Relaxed structures from a DFT study of Au on Al's site in AlN (P63mc)

They can include metastable forms and reference structures, such as a clean host or a free molecule. Learned potentials proposed many of the starting structures, and made any amorphous part.

A periodic cell (Al149AuN150, charge -2), relaxed in DD-r2SCAN (23.6% exact exchange):
300
Lattice="15.468 0 0 -7.734 13.3956 0 0 0 14.8518" pbc="T T T"
Al 3.093 1.789 0.002
Al -1.54 4.471 0.003
Al 1.549 4.464 0.002
Al 4.637 4.464 0.002
Al 7.726 4.471 0.003
Al -3.092 7.143 -0.001
Al -0.002 7.135 0.003
Al 6.188 7.135 0.003
Al 9.278 7.143 -0.001
Al -4.641 9.826 -0.001
Al -6.179 12.506 0.003
Al -3.103 12.506 0.003
Au 3.093 12.502 0.194
N 0 1.787 1.894
N 3.093 1.789 1.894
N 6.186 1.787 1.894
N 9.275 1.799 1.903
N 12.379 1.799 1.903
N -1.54 4.47 1.897
N 1.548 4.464 1.894
N 4.637 4.464 1.894
N 7.726 4.47 1.897
N 10.827 4.468 1.893
N -3.094 7.144 1.893
N -0.001 7.136 1.897
N 3.093 7.144 1.894
N 6.187 7.136 1.897
N 9.279 7.144 1.893
N -4.641 9.824 1.893
N -1.55 9.822 1.893
N 1.538 9.813 1.903
N 4.648 9.813 1.903
N 7.736 9.822 1.893
N -6.18 12.506 1.897
N -3.102 12.506 1.897
N -0.014 12.501 1.903
N 6.2 12.501 1.903
N 3.093 12.503 2.403
Al 1.545 0.894 2.475
Al 4.641 0.894 2.475
Al 7.743 0.888 2.474
Al 10.827 0.916 2.515
Al 13.911 0.888 2.474
Al -0.001 3.571 2.475
Al 3.093 3.572 2.477
Al 6.186 3.571 2.475
Al 9.277 3.575 2.473
Al 12.377 3.575 2.473
Al -1.547 6.251 2.477
Al 1.548 6.252 2.475
Al 4.638 6.252 2.475
Al 7.733 6.251 2.477
Al 10.827 6.25 2.471
Al -3.093 8.931 2.471
Al -0.001 8.927 2.473
Al 3.093 8.941 2.474
Al 6.187 8.927 2.473
Al 9.279 8.931 2.471
Al -4.641 11.61 2.477
Al -1.551 11.611 2.473
Al 1.526 11.598 2.515
Al 4.66 11.598 2.515
Al 7.737 11.611 2.473
N 1.549 0.895 4.368
N 4.637 0.895 4.368
N 7.73 0.895 4.372
N 13.924 0.895 4.372
N 10.827 0.964 4.422
N 0.002 3.574 4.368
N 3.093 3.572 4.369
N 6.184 3.574 4.368
N 9.273 3.588 4.368
N 12.381 3.588 4.368
N 1.546 6.248 4.368
N 4.64 6.248 4.368
N -1.549 6.252 4.369
N 7.735 6.252 4.369
N 10.827 6.255 4.366
N -3.098 8.929 4.366
N -0.011 8.917 4.368
N 3.093 8.926 4.372
N 6.197 8.917 4.368
N 9.283 8.929 4.366
N -4.641 11.607 4.369
N -1.565 11.608 4.368
N 1.484 11.574 4.422
N 4.701 11.574 4.422
N 7.751 11.608 4.368
Al 3.093 12.503 4.808
Al 0 1.787 4.947
Al 6.186 1.787 4.947
Al 10.827 4.467 4.946
Al 3.093 7.143 4.947
Al -1.549 9.823 4.946
Al 7.735 9.823 4.946
Al 3.093 1.787 4.951
Al 9.273 1.802 4.961
Al 12.381 1.802 4.961
Al -1.545 4.469 4.95
Al 1.547 4.465 4.951
Al 4.639 4.465 4.951
Al 7.731 4.469 4.95
Al -3.095 7.145 4.95
Al -0.003 7.141 4.95
Al 6.189 7.141 4.95
Al 9.281 7.145 4.95
Al -4.641 9.822 4.95
Al 1.536 9.809 4.961
Al 4.65 9.809 4.961
Al -6.183 12.503 4.95
Al -3.099 12.503 4.95
Al -0.018 12.501 4.961
Al 6.204 12.501 4.961
N 0.008 1.791 6.837
N 3.093 1.788 6.842
N 6.178 1.791 6.837
N 9.267 1.798 6.847
N 12.387 1.798 6.847
N -1.544 4.469 6.841
N 1.547 4.465 6.842
N 4.639 4.465 6.842
N 7.73 4.469 6.841
N 10.827 4.47 6.838
N -3.095 7.145 6.843
N -0.002 7.14 6.841
N 3.093 7.135 6.837
N 6.188 7.14 6.841
N 9.281 7.145 6.843
N -4.641 9.823 6.843
N -1.551 9.821 6.838
N 1.543 9.807 6.847
N 4.643 9.807 6.847
N 7.737 9.821 6.838
N -6.183 12.504 6.841
N -3.099 12.504 6.841
N -0.017 12.508 6.847
N 3.093 12.503 6.78
N 6.203 12.508 6.847
Al 1.547 0.893 7.426
Al 4.639 0.893 7.426
Al 7.727 0.897 7.419
Al 10.827 0.882 7.382
Al 13.927 0.897 7.419
Al 0 3.573 7.426
Al 3.093 3.572 7.428
Al 6.186 3.573 7.426
Al 9.28 3.577 7.425
Al 12.374 3.577 7.425
Al -1.547 6.251 7.429
Al 1.546 6.251 7.426
Al 4.64 6.251 7.426
Al 7.733 6.251 7.429
Al 10.827 6.251 7.429
Al -3.094 8.931 7.429
Al -0.004 8.928 7.425
Al 3.093 8.923 7.419
Al 6.19 8.928 7.425
Al 9.28 8.931 7.429
Al -4.641 11.61 7.429
Al -1.552 11.608 7.425
Al 1.555 11.615 7.382
Al 4.63 11.615 7.382
Al 7.737 11.608 7.425
N 1.548 0.893 9.316
N 4.638 0.893 9.316
N 7.724 0.898 9.297
N 10.827 0.895 9.279
N 13.93 0.898 9.297
N 0 3.574 9.316
N 3.093 3.572 9.318
N 6.186 3.574 9.316
N 9.28 3.582 9.309
N 12.373 3.582 9.309
N 1.545 6.25 9.316
N 4.64 6.25 9.316
N -1.548 6.252 9.318
N 7.734 6.252 9.318
N 10.827 6.252 9.32
N -3.095 8.93 9.32
N -0.009 8.926 9.309
N 3.093 8.92 9.297
N 6.195 8.926 9.309
N 9.281 8.93 9.32
N -4.641 11.609 9.318
N -1.555 11.605 9.309
N 1.545 11.609 9.279
N 4.641 11.609 9.279
N 7.741 11.605 9.309
Al -0.003 1.785 9.903
Al 3.093 1.785 9.904
Al 6.188 1.785 9.903
Al 9.279 1.784 9.877
Al 12.374 1.784 9.877
Al -1.55 4.464 9.905
Al 1.545 4.466 9.904
Al 4.641 4.466 9.904
Al 7.735 4.464 9.905
Al 10.827 4.462 9.908
Al -3.094 7.144 9.907
Al -0.001 7.147 9.905
Al 3.093 7.147 9.903
Al 6.186 7.147 9.905
Al 9.28 7.144 9.907
Al -4.641 9.824 9.907
Al -1.545 9.825 9.908
Al 1.548 9.824 9.877
Al 4.637 9.824 9.877
Al 7.731 9.825 9.908
Al -6.19 12.501 9.905
Al -3.092 12.501 9.905
Al 0.001 12.504 9.877
Al 3.093 12.503 9.877
Al 6.185 12.504 9.877
N 9.263 1.792 11.747
N 12.391 1.792 11.747
N 1.55 9.805 11.747
N 4.636 9.805 11.747
N -0.015 12.515 11.747
N 6.2 12.515 11.747
N 0.005 1.789 11.79
N 3.093 1.787 11.793
N 6.181 1.789 11.79
N -1.546 4.467 11.791
N 1.547 4.465 11.793
N 4.639 4.465 11.793
N 7.732 4.467 11.791
N 10.827 4.462 11.797
N -3.094 7.145 11.796
N -0.001 7.142 11.791
N 3.093 7.138 11.79
N 6.187 7.142 11.791
N 9.28 7.145 11.796
N -4.641 9.823 11.796
N -1.545 9.825 11.797
N 7.73 9.825 11.797
N -6.186 12.504 11.791
N -3.096 12.504 11.791
N 3.093 12.503 11.752
Al 1.544 0.892 12.379
Al 4.642 0.892 12.379
Al 7.741 0.889 12.366
Al 10.827 0.901 12.36
Al 13.913 0.889 12.366
Al -0.002 3.571 12.379
Al 3.093 3.572 12.378
Al 6.188 3.571 12.379
Al 9.279 3.557 12.387
Al 12.374 3.557 12.387
Al 10.827 6.246 12.384
Al -1.545 6.25 12.381
Al 1.546 6.254 12.379
Al 4.64 6.254 12.379
Al 7.731 6.25 12.381
Al -3.09 8.933 12.384
Al 0.013 8.938 12.387
Al 3.093 8.94 12.366
Al 6.173 8.938 12.387
Al 9.276 8.933 12.384
Al -4.641 11.612 12.381
Al -1.534 11.618 12.387
Al 1.539 11.606 12.36
Al 4.647 11.606 12.36
Al 7.72 11.618 12.387
N 10.827 1.181 14.146
N 1.297 11.466 14.145
N 4.889 11.466 14.145
N 1.552 0.899 14.271
N 4.634 0.899 14.271
N 7.723 0.899 14.259
N 13.931 0.899 14.259
N 0.007 3.574 14.271
N 3.093 3.572 14.269
N 6.179 3.574 14.271
N 9.252 3.605 14.273
N 12.402 3.605 14.273
N 1.548 6.244 14.271
N 4.638 6.244 14.271
N -1.546 6.25 14.27
N 7.732 6.25 14.27
N 10.827 6.253 14.272
N -3.096 8.93 14.272
N -0.015 8.89 14.273
N 3.093 8.919 14.259
N 6.2 8.89 14.273
N 9.282 8.93 14.272
N -4.641 11.611 14.27
N -1.59 11.618 14.273
N 7.776 11.618 14.273
Al -0.005 1.783 14.849
Al 6.191 1.783 14.849
Al 9.287 1.788 14.849
Al 12.366 1.788 14.849
Al 10.827 4.452 14.844
Al 3.093 7.15 14.849
Al -1.536 9.83 14.844
Al 1.541 9.829 14.849
Al 4.645 9.829 14.849
Al 7.722 9.83 14.844
Al 0.002 12.496 14.849
Al 6.184 12.496 14.849

A periodic cell (Al149AuN150, net moment 2 μB), relaxed in r2SCAN:
300
Lattice="15.5355 0 0 -7.7677 13.4541 0 0 0 14.9367" pbc="T T T"
Al 0.012 1.801 0
Al 3.106 1.803 0.002
Al 6.201 1.801 0.001
Al 9.284 1.806 0.013
Al 12.464 1.805 0.013
Al -1.549 4.487 0.002
Al 1.556 4.489 0.001
Al 4.657 4.489 0.001
Al 7.761 4.487 0.002
Al 10.874 4.478 -0.001
Al -3.11 7.171 0
Al -0.009 7.161 0.003
Al 3.106 7.18 -0.001
Al 6.222 7.161 0.003
Al 9.323 7.171 0
Al 1.521 9.834 0.007
Al 4.693 9.834 0.007
Al -4.661 9.865 -0.001
Al -6.191 12.562 0.005
Al -3.132 12.563 0.005
Al -0.079 12.566 0.014
Al 6.292 12.565 0.014
N 0.002 1.796 1.903
N 3.106 1.799 1.902
N 6.211 1.796 1.903
N 9.316 1.793 1.907
N 12.432 1.793 1.907
N -1.552 4.484 1.903
N 1.554 4.488 1.901
N 4.659 4.488 1.901
N 7.765 4.484 1.903
N 10.874 4.48 1.901
N -3.108 7.172 1.901
N -0.003 7.171 1.903
N 3.106 7.181 1.901
N 6.216 7.171 1.904
N 9.321 7.172 1.901
N -4.661 9.867 1.901
N -1.558 9.866 1.901
N 1.546 9.864 1.906
N 4.668 9.864 1.906
N 7.771 9.866 1.901
N -6.207 12.562 1.907
N -3.115 12.562 1.907
N -0.019 12.559 1.912
N 6.232 12.559 1.912
N 3.106 12.553 2.126
Al 1.556 0.9 2.493
Al 4.657 0.9 2.493
Al 7.761 0.897 2.5
Al 10.874 0.928 2.518
Al 13.987 0.897 2.5
Al 0.002 3.59 2.492
Al 3.106 3.591 2.492
Al 6.211 3.59 2.492
Al 9.318 3.591 2.493
Al 12.43 3.591 2.493
Al -1.556 6.277 2.493
Al 1.554 6.281 2.491
Al 4.659 6.281 2.491
Al 7.769 6.277 2.493
Al 10.874 6.276 2.489
Al -3.11 8.967 2.489
Al -0.009 8.964 2.493
Al 3.107 8.975 2.493
Al 6.222 8.964 2.493
Al 9.323 8.967 2.489
Al 1.515 11.646 2.518
Al 4.698 11.646 2.518
Al -4.661 11.659 2.496
Al -1.569 11.658 2.497
Al 7.782 11.658 2.497
N 1.554 0.898 4.392
N 4.658 0.898 4.392
N 7.765 0.898 4.399
N 10.874 0.91 4.414
N 13.983 0.898 4.399
N 0.001 3.59 4.391
N 3.106 3.59 4.391
N 6.212 3.59 4.391
N 9.319 3.589 4.393
N 12.429 3.588 4.392
N -1.555 6.278 4.391
N 1.553 6.28 4.39
N 4.66 6.28 4.39
N 7.768 6.278 4.391
N 10.874 6.277 4.389
N -3.109 8.967 4.389
N -0.004 8.967 4.392
N 3.106 8.972 4.394
N 6.217 8.967 4.392
N 9.322 8.967 4.389
N -4.661 11.658 4.394
N -1.56 11.659 4.396
N 1.538 11.654 4.415
N 4.675 11.654 4.415
N 7.773 11.659 4.396
Al 0.003 1.797 4.981
Al 3.106 1.797 4.981
Al 6.21 1.797 4.981
Al 9.316 1.798 4.991
Al 12.432 1.798 4.991
Al -1.553 4.486 4.981
Al 1.554 4.487 4.981
Al 4.659 4.487 4.981
Al 7.766 4.486 4.981
Al 10.874 4.485 4.98
Al -3.109 7.174 4.98
Al -0.002 7.173 4.98
Al 3.106 7.176 4.98
Al 6.215 7.173 4.98
Al 9.322 7.174 4.98
Al -4.661 9.864 4.981
Al -1.558 9.864 4.981
Al 1.549 9.86 4.989
Al 4.664 9.86 4.989
Al 7.771 9.864 4.981
Al -6.211 12.559 4.982
Al -3.111 12.559 4.982
Al -0.011 12.558 4.991
Al 3.106 12.555 4.974
Al 6.223 12.558 4.991
N 0.003 1.797 6.879
N 3.106 1.797 6.88
N 6.21 1.797 6.879
N 9.319 1.795 6.887
N 12.429 1.795 6.887
N -1.553 4.485 6.88
N 1.553 4.486 6.88
N 4.659 4.486 6.88
N 7.766 4.485 6.88
N 10.874 4.485 6.879
N -3.108 7.175 6.88
N -0.001 7.174 6.879
N 3.106 7.174 6.878
N 6.214 7.174 6.879
N 9.321 7.175 6.88
N -4.661 9.865 6.88
N -1.557 9.864 6.879
N 1.551 9.863 6.886
N 4.662 9.863 6.886
N 7.77 9.864 6.879
N -6.212 12.559 6.879
N -3.11 12.559 6.879
N -0.005 12.558 6.887
N 3.106 12.556 6.879
N 6.218 12.558 6.887
Al 1.555 0.898 7.469
Al 4.658 0.898 7.469
Al 7.762 0.9 7.467
Al 10.874 0.895 7.469
Al 13.987 0.9 7.467
Al 0.001 3.59 7.469
Al 3.106 3.59 7.47
Al 6.212 3.59 7.469
Al 9.32 3.591 7.469
Al 12.428 3.591 7.469
Al -1.555 6.278 7.469
Al 1.553 6.279 7.469
Al 4.66 6.279 7.469
Al 7.768 6.278 7.469
Al 10.874 6.278 7.47
Al -3.109 8.968 7.471
Al -0.005 8.967 7.469
Al 3.106 8.966 7.469
Al 6.218 8.967 7.469
Al 9.322 8.968 7.471
Al -4.661 11.659 7.469
Al -1.56 11.658 7.468
Al 1.552 11.66 7.467
Al 4.661 11.66 7.467
Al 7.773 11.658 7.468
N 1.555 0.898 9.367
N 4.658 0.898 9.367
N 7.761 0.901 9.36
N 10.874 0.894 9.373
N 13.988 0.901 9.36
N 0.001 3.59 9.368
N 3.106 3.59 9.369
N 6.212 3.59 9.368
N 9.321 3.591 9.366
N 12.428 3.591 9.366
N -1.555 6.278 9.368
N 1.553 6.28 9.369
N 4.66 6.28 9.369
N 7.768 6.278 9.368
N 10.874 6.277 9.37
N -3.109 8.968 9.37
N -0.006 8.967 9.366
N 3.106 8.967 9.364
N 6.219 8.967 9.366
N 9.322 8.968 9.37
N -4.661 11.659 9.367
N -1.561 11.657 9.363
N 1.551 11.66 9.37
N 4.662 11.66 9.37
N 7.774 11.657 9.363
Al 9.313 1.796 9.945
Al 12.435 1.796 9.946
Al 1.55 9.86 9.948
Al 4.663 9.86 9.948
Al -0.012 12.561 9.942
Al 6.225 12.561 9.942
Al 0.003 1.797 9.957
Al 3.106 1.796 9.958
Al 6.21 1.797 9.957
Al -1.553 4.485 9.958
Al 1.553 4.487 9.958
Al 4.659 4.487 9.958
Al 7.766 4.485 9.958
Al 10.874 4.484 9.959
Al -3.108 7.175 9.959
Al -0.002 7.174 9.958
Al 3.106 7.176 9.959
Al 6.215 7.174 9.958
Al 9.321 7.175 9.959
Al -4.661 9.866 9.959
Al -1.557 9.867 9.96
Al 7.77 9.867 9.96
Al -6.212 12.558 9.956
Al -3.111 12.558 9.956
Al 3.107 12.551 9.955
N 9.308 1.795 11.84
N 12.44 1.795 11.84
N 1.549 9.853 11.841
N 4.664 9.853 11.841
N -0.024 12.569 11.83
N 6.237 12.569 11.83
N 0.006 1.799 11.857
N 3.106 1.799 11.857
N 6.207 1.799 11.857
N -1.553 4.484 11.857
N 1.554 4.488 11.858
N 4.659 4.488 11.858
N 7.766 4.484 11.857
N 10.874 4.48 11.86
N -3.109 7.173 11.859
N -0.003 7.172 11.856
N 3.106 7.177 11.86
N 6.216 7.172 11.856
N 9.322 7.173 11.859
N -4.661 9.866 11.859
N -1.556 9.868 11.86
N 7.769 9.868 11.86
N 3.107 12.546 11.875
N -6.208 12.562 11.853
N -3.114 12.562 11.853
Al 1.557 0.899 12.446
Al 4.656 0.899 12.446
Al 7.759 0.897 12.44
Al 10.874 0.911 12.401
Al 13.99 0.897 12.44
Al 0.002 3.59 12.447
Al 3.106 3.591 12.447
Al 6.211 3.591 12.447
Al 9.317 3.585 12.446
Al 12.431 3.585 12.446
Al -1.555 6.276 12.447
Al 1.552 6.281 12.447
Al 4.661 6.281 12.447
Al 7.768 6.276 12.447
Al 10.874 6.275 12.449
Al -3.109 8.968 12.449
Al -0.006 8.964 12.448
Al 3.107 8.974 12.442
Al 6.219 8.964 12.448
Al 9.322 8.968 12.449
Al 1.51 11.649 12.414
Al 4.704 11.649 12.414
Al -4.661 11.661 12.447
Al -1.566 11.664 12.45
Al 7.779 11.664 12.45
N 1.561 0.902 14.349
N 4.652 0.902 14.349
N 7.748 0.9 14.345
N 14 0.9 14.345
N 10.873 1.096 14.278
N 0.004 3.592 14.348
N 3.106 3.593 14.347
N 6.208 3.593 14.348
N 9.31 3.596 14.348
N 12.439 3.596 14.348
N -1.559 6.272 14.347
N 1.554 6.281 14.349
N 4.659 6.281 14.349
N 7.772 6.272 14.347
N 10.874 6.272 14.349
N -0.025 8.938 14.347
N 6.238 8.937 14.347
N -3.114 8.962 14.348
N 3.107 8.981 14.348
N 9.327 8.962 14.348
N 4.939 11.549 14.27
N 1.276 11.551 14.271
N -4.661 11.658 14.346
N -1.614 11.661 14.348
N 7.827 11.661 14.348
Al -1.564 9.867 14.933
Al 7.777 9.867 14.933
Au 3.108 12.439 14.881

A periodic cell (Al149AuN150, charge -1, net moment 1 μB), relaxed in r2SCAN:
300
Lattice="15.5355 0 0 -7.7677 13.4541 0 0 0 14.9367" pbc="T T T"
Al 0.002 1.796 -0.001
Al 3.106 1.798 0.002
Al 6.211 1.796 -0.001
Al 9.306 1.822 0.002
Al 12.443 1.822 0.002
Al -1.543 4.496 0.005
Al 1.556 4.483 0.002
Al 4.657 4.483 0.002
Al 7.756 4.496 0.005
Al -3.107 7.175 -0.001
Al -0.005 7.16 0.005
Al 3.106 7.172 -0.001
Al 6.218 7.16 0.005
Al 9.319 7.175 -0.001
Al 1.536 9.84 0.002
Al 4.677 9.84 0.002
Al -4.661 9.868 -0.001
Al -6.199 12.561 0.005
Al -3.123 12.561 0.005
Al -0.032 12.556 0.002
Al 6.245 12.556 0.002
N 0.001 1.795 1.903
N 3.106 1.797 1.904
N 6.212 1.795 1.903
N 9.314 1.804 1.91
N 12.435 1.804 1.91
N -1.548 4.489 1.908
N 1.555 4.484 1.904
N 4.658 4.484 1.904
N 7.76 4.489 1.908
N 10.874 4.486 1.902
N -3.107 7.175 1.903
N -0.001 7.168 1.908
N 3.106 7.173 1.903
N 6.214 7.168 1.908
N 9.32 7.175 1.903
N -4.661 9.868 1.903
N -1.555 9.866 1.902
N 1.547 9.855 1.91
N 4.665 9.855 1.91
N 7.768 9.866 1.902
N -6.208 12.561 1.908
N -3.115 12.561 1.908
N -0.013 12.558 1.91
N 6.226 12.558 1.91
N 3.106 12.557 2.162
Al 1.553 0.899 2.491
Al 4.66 0.899 2.491
Al 7.769 0.896 2.491
Al 10.874 0.928 2.507
Al 13.979 0.896 2.491
Al 0.001 3.588 2.491
Al 3.106 3.588 2.492
Al 6.212 3.588 2.491
Al 9.317 3.594 2.49
Al 12.431 3.594 2.49
Al -1.554 6.279 2.494
Al 1.554 6.278 2.491
Al 4.659 6.278 2.491
Al 7.767 6.279 2.494
Al 10.874 6.279 2.487
Al -3.108 8.97 2.487
Al -0.004 8.964 2.49
Al 3.106 8.972 2.491
Al 6.217 8.964 2.49
Al 9.32 8.97 2.487
Al 1.526 11.645 2.507
Al 4.687 11.645 2.507
Al -4.661 11.66 2.494
Al -1.561 11.66 2.49
Al 7.774 11.66 2.49
N 1.554 0.898 4.392
N 4.658 0.898 4.392
N 7.765 0.898 4.395
N 10.874 0.919 4.415
N 13.983 0.898 4.395
N 0.001 3.589 4.392
N 3.106 3.588 4.393
N 6.212 3.589 4.392
N 9.318 3.594 4.392
N 12.43 3.594 4.392
N -1.556 6.28 4.394
N 1.553 6.277 4.392
N 4.66 6.277 4.392
N 7.768 6.28 4.394
N 10.874 6.281 4.389
N -3.109 8.969 4.389
N -0.005 8.965 4.392
N 3.106 8.968 4.395
N 6.218 8.965 4.392
N 9.322 8.969 4.389
N 1.534 11.65 4.415
N 4.679 11.65 4.415
N -4.661 11.659 4.394
N -1.561 11.659 4.392
N 7.774 11.659 4.392
Al 0.001 1.795 4.979
Al 3.106 1.794 4.981
Al 6.212 1.795 4.979
Al 9.317 1.8 4.985
Al 12.431 1.8 4.985
Al -1.553 4.486 4.98
Al 1.553 4.485 4.981
Al 4.66 4.485 4.981
Al 7.766 4.486 4.98
Al 10.874 4.487 4.978
Al -3.109 7.176 4.98
Al -0.002 7.174 4.98
Al 3.106 7.174 4.979
Al 6.214 7.174 4.98
Al 9.322 7.176 4.98
Al -4.661 9.865 4.98
Al -1.556 9.865 4.978
Al 1.549 9.86 4.985
Al 4.664 9.86 4.985
Al 7.769 9.865 4.978
Al -6.213 12.557 4.98
Al -3.11 12.557 4.98
Al -0.008 12.557 4.985
Al 3.106 12.557 4.955
Al 6.221 12.557 4.985
N 0.003 1.796 6.877
N 3.106 1.795 6.88
N 6.21 1.796 6.877
N 9.317 1.798 6.883
N 12.431 1.798 6.883
N -1.552 4.486 6.879
N 1.554 4.484 6.88
N 4.659 4.484 6.88
N 7.765 4.486 6.879
N 10.874 4.488 6.877
N -3.109 7.176 6.88
N -0.001 7.174 6.879
N 3.106 7.171 6.877
N 6.214 7.174 6.879
N 9.321 7.176 6.88
N -4.661 9.866 6.88
N -1.557 9.865 6.877
N 1.551 9.862 6.883
N 4.662 9.862 6.883
N 7.77 9.865 6.877
N -6.213 12.558 6.879
N -3.11 12.558 6.879
N -0.006 12.558 6.883
N 3.106 12.557 6.867
N 6.219 12.558 6.883
Al 1.553 0.897 7.469
Al 4.66 0.897 7.469
Al 7.764 0.899 7.465
Al 10.874 0.894 7.461
Al 13.985 0.899 7.465
Al 0 3.588 7.469
Al 3.106 3.588 7.47
Al 6.213 3.588 7.469
Al 9.321 3.591 7.468
Al 12.428 3.591 7.468
Al -1.554 6.279 7.47
Al 1.553 6.278 7.469
Al 4.66 6.278 7.469
Al 7.767 6.279 7.47
Al 10.874 6.279 7.472
Al -3.108 8.969 7.472
Al -0.004 8.968 7.468
Al 3.106 8.966 7.465
Al 6.216 8.968 7.468
Al 9.321 8.969 7.472
Al -4.661 11.66 7.47
Al -1.557 11.659 7.468
Al 1.555 11.662 7.461
Al 4.658 11.662 7.461
Al 7.77 11.659 7.468
N 1.554 0.897 9.367
N 4.659 0.897 9.367
N 7.761 0.9 9.356
N 10.874 0.896 9.362
N 13.987 0.9 9.356
N 0 3.589 9.367
N 3.106 3.588 9.369
N 6.213 3.589 9.367
N 9.321 3.594 9.363
N 12.427 3.594 9.363
N -1.555 6.279 9.368
N 1.552 6.278 9.367
N 4.66 6.278 9.367
N 7.768 6.279 9.368
N 10.874 6.279 9.371
N -3.108 8.969 9.371
N -0.006 8.967 9.363
N 3.106 8.963 9.356
N 6.219 8.967 9.363
N 9.321 8.969 9.371
N -4.661 11.659 9.368
N -1.559 11.657 9.363
N 1.554 11.661 9.362
N 4.659 11.661 9.362
N 7.772 11.657 9.363
Al 9.316 1.796 9.946
Al 12.433 1.796 9.946
Al 1.553 9.861 9.946
Al 4.659 9.861 9.946
Al -0.005 12.56 9.946
Al 6.218 12.56 9.946
Al 0 1.794 9.959
Al 3.106 1.793 9.96
Al 6.213 1.794 9.959
Al -1.555 4.485 9.959
Al 1.552 4.485 9.96
Al 4.66 4.485 9.96
Al 7.768 4.485 9.959
Al 10.874 4.483 9.963
Al -3.107 7.176 9.962
Al -0.001 7.176 9.959
Al 3.106 7.175 9.959
Al 6.214 7.176 9.959
Al 9.32 7.176 9.962
Al -4.661 9.867 9.962
Al -1.553 9.867 9.963
Al 7.766 9.867 9.963
Al -6.215 12.557 9.959
Al -3.108 12.557 9.959
Al 3.106 12.557 9.965
N 9.304 1.803 11.83
N 12.445 1.803 11.83
N 1.554 9.847 11.83
N 4.659 9.847 11.83
N -0.017 12.568 11.83
N 6.23 12.568 11.83
N 0.005 1.797 11.856
N 3.106 1.795 11.858
N 6.208 1.797 11.856
N -1.551 4.487 11.855
N 1.554 4.484 11.858
N 4.659 4.484 11.858
N 7.764 4.487 11.855
N 10.874 4.483 11.862
N -3.108 7.176 11.861
N -0.001 7.172 11.855
N 3.106 7.169 11.856
N 6.214 7.172 11.855
N 9.32 7.176 11.861
N -4.661 9.867 11.861
N -1.552 9.868 11.862
N 7.765 9.868 11.862
N -6.211 12.559 11.855
N -3.111 12.559 11.855
N 3.106 12.557 11.874
Al 1.553 0.897 12.449
Al 4.659 0.897 12.449
Al 7.768 0.897 12.443
Al 10.874 0.93 12.437
Al 13.98 0.897 12.443
Al -0.001 3.588 12.449
Al 3.106 3.588 12.448
Al 6.213 3.588 12.449
Al 1.552 6.278 12.449
Al 4.66 6.278 12.449
Al 3.106 8.97 12.443
Al 1.525 11.644 12.437
Al 4.688 11.644 12.437
Al 9.316 3.585 12.457
Al 12.432 3.585 12.457
Al -1.553 6.278 12.451
Al 7.766 6.278 12.451
Al 10.874 6.277 12.453
Al -3.106 8.971 12.453
Al 0.004 8.967 12.457
Al 6.209 8.967 12.457
Al 9.319 8.971 12.453
Al -4.661 11.662 12.451
Al -1.554 11.666 12.457
Al 7.767 11.666 12.457
N 7.755 0.904 14.344
N 13.993 0.904 14.344
N 10.874 1.209 14.26
N 3.106 3.588 14.348
N -1.554 6.278 14.349
N 7.767 6.278 14.349
N 3.106 8.956 14.344
N 1.282 11.504 14.26
N 4.93 11.504 14.26
N -4.661 11.661 14.349
N 1.559 0.902 14.35
N 4.654 0.902 14.35
N 0.007 3.591 14.35
N 6.206 3.591 14.35
N 9.291 3.629 14.352
N 12.457 3.629 14.352
N 1.554 6.271 14.35
N 4.659 6.271 14.35
N 10.874 6.282 14.351
N -0.021 8.924 14.352
N 6.234 8.924 14.352
N -3.111 8.968 14.351
N 9.324 8.968 14.351
N -1.604 11.665 14.352
N 7.817 11.665 14.352
Al 10.874 4.48 14.931
Al -1.55 9.869 14.931
Al 7.763 9.869 14.931
Au 3.106 12.557 14.932
